Relaxed crystal structures

MgBe3Te2Se2 (Pmn21), relaxed in r2SCAN+rVV10:
{"group": "Pmn2_1", "cell": {"a": 7.976, "b": 6.831, "c": 6.429}, "sites": [["Mg", "2a", 0, 0.8156, 0], ["Be", "2a", 0, 0.1963, 0.5084], ["Be", "4b", 0.2514, 0.3531, 0.036], ["Te", "2a", 0, 0.84, 0.429], ["Te", "2a", 0, 0.2054, 0.889], ["Se", "4b", 0.2267, 0.3516, 0.3871]]}

MgBe3TeSe3 (P63mc), relaxed in r2SCAN+rVV10:
{"group": "P6_3mc", "cell": {"a": 7.793, "c": 6.257}, "sites": [["Mg", "2b", "1/3", "2/3", 0], ["Te", "2b", "1/3", "2/3", 0.4393], ["Be", "6c", 0.8467, 0.1533, 0.0397], ["Se", "6c", 0.8487, 0.1513, 0.4001]]}

MgBe4TeSe4 (P21), relaxed in r2SCAN+rVV10:
{"group": "P2_1", "cell": {"a": 6.65, "b": 6.175, "c": 10.18, "beta": 109.65}, "sites": [["Mg", "2a", 0.7437, 0, 0.8037], ["Te", "2a", 0.7488, 0.4489, 0.8061], ["Be", "2a", 0.903, 0.0516, 0.2135], ["Se", "2a", 0.8888, 0.4139, 0.2114], ["Be", "2a", 0.1363, 0.0482, 0.5901], ["Se", "2a", 0.1384, 0.4176, 0.5913], ["Be", "2a", 0.3383, 0.0521, 0.9846], ["Se", "2a", 0.3396, 0.4131, 0.9746], ["Be", "2a", 0.545, 0.0506, 0.4084], ["Se", "2a", 0.558, 0.4132, 0.4226]]}

Mg2Be6Te3Se5 (Pm), relaxed in r2SCAN+rVV10:
{"group": "Pm", "cell": {"a": 6.337, "b": 7.872, "c": 6.792, "beta": 89.67}, "sites": [["Mg", "1a", 0, 0, 0.818], ["Be", "1a", 0.5116, 0, 0.2041], ["Be", "2c", 0.0402, 0.2537, 0.3555], ["Te", "1a", 0.4334, 0, 0.8446], ["Te", "1a", 0.8945, 0, 0.2098], ["Se", "2c", 0.3938, 0.2333, 0.356], ["Mg", "1b", 0.4957, 0.5, 0.1584], ["Be", "1b", 0.0371, 0.5, 0.8042], ["Be", "2c", 0.536, 0.2632, 0.6558], ["Te", "1b", 0.9343, 0.5, 0.1559], ["Se", "1b", 0.3951, 0.5, 0.791], ["Se", "2c", 0.8937, 0.2774, 0.6528]]}

Mg2Be6Te3Se5 (P1), relaxed in r2SCAN+rVV10:
{"group": "P1", "cell": {"a": 5.547, "b": 5.562, "c": 10.97, "alpha": 90.92, "beta": 90.3, "gamma": 90.19}, "sites": [["Mg", "1a", 0.984, 0.984, 0.992], ["Mg", "1a", 0.4604, 0.5026, 0.506], ["Be", "1a", 0.5168, 0.5131, 0.9967], ["Be", "1a", -0.0027, 0.531, 0.2505], ["Be", "1a", 0.5028, 0.9833, 0.2504], ["Be", "1a", 0.0269, 0.0056, 0.5061], ["Be", "1a", 0.4976, 0.0144, 0.7613], ["Be", "1a", 0.0163, 0.4854, 0.7611], ["Te", "1a", 0.2699, 0.2739, 0.1301], ["Te", "1a", 0.7777, 0.7678, 0.6398], ["Te", "1a", 0.7735, 0.2395, 0.3729], ["Se", "1a", 0.7307, 0.7346, 0.1335], ["Se", "1a", 0.2817, 0.7304, 0.8703], ["Se", "1a", 0.7345, 0.278, 0.8709], ["Se", "1a", 0.236, 0.2256, 0.6458], ["Se", "1a", 0.2326, 0.7809, 0.3673]]}

Mg2Be6Te3Se5 (P1), relaxed in r2SCAN+rVV10:
{"group": "P1", "cell": {"a": 7.823, "b": 6.83, "c": 6.339, "alpha": 89.85, "beta": 90.24, "gamma": 89.55}, "sites": [["Mg", "1a", 0, 0.8447, 0], ["Mg", "1a", 0.5223, 0.1447, 0.5034], ["Be", "1a", 0.9886, 0.1955, 0.5449], ["Be", "1a", 0.5035, 0.7974, 0.0402], ["Be", "1a", 0.2434, 0.3475, 0.0153], ["Be", "1a", 0.7637, 0.3473, 0.0398], ["Be", "1a", 0.2644, 0.6724, 0.5448], ["Be", "1a", 0.7399, 0.6508, 0.5413], ["Te", "1a", -0.0046, 0.8485, 0.4394], ["Te", "1a", 0.5072, 0.1505, 0.9362], ["Te", "1a", 0.2353, 0.3491, 0.3981], ["Se", "1a", -0.0003, 0.2114, 0.8982], ["Se", "1a", 0.5045, 0.7874, 0.3977], ["Se", "1a", 0.7721, 0.3554, 0.397], ["Se", "1a", 0.2733, 0.6557, 0.8982], ["Se", "1a", 0.7317, 0.6474, 0.8997]]}

Mg2Be6Te3Se5 (P1), relaxed in r2SCAN+rVV10:
{"group": "P1", "cell": {"a": 6.406, "b": 6.734, "c": 7.838, "alpha": 90.15, "beta": 90.11, "gamma": 90.36}, "sites": [["Mg", "1a", 0, 0, 0], ["Mg", "1a", 0.4972, 0.1683, 0.7348], ["Be", "1a", 0.465, 0.6667, 0.4988], ["Be", "1a", 0.4698, 0.6562, 0.9871], ["Be", "1a", 0.4948, 0.1344, 0.2505], ["Be", "1a", 0.9672, 0.467, 0.2527], ["Be", "1a", 0.9969, 0.0013, 0.4867], ["Be", "1a", 0.9992, 0.4822, 0.7337], ["Te", "1a", 0.3489, 0.4747, 0.2449], ["Te", "1a", 0.8475, 0.6189, 0.9913], ["Te", "1a", 0.8498, 0.6643, 0.495], ["Se", "1a", 0.3472, 0.5235, 0.7408], ["Se", "1a", 0.3503, 0.9792, 0.4741], ["Se", "1a", 0.3975, 0.9803, 0.009], ["Se", "1a", 0.8477, 0.158, 0.268], ["Se", "1a", 0.8993, 0.1659, 0.7198]]}
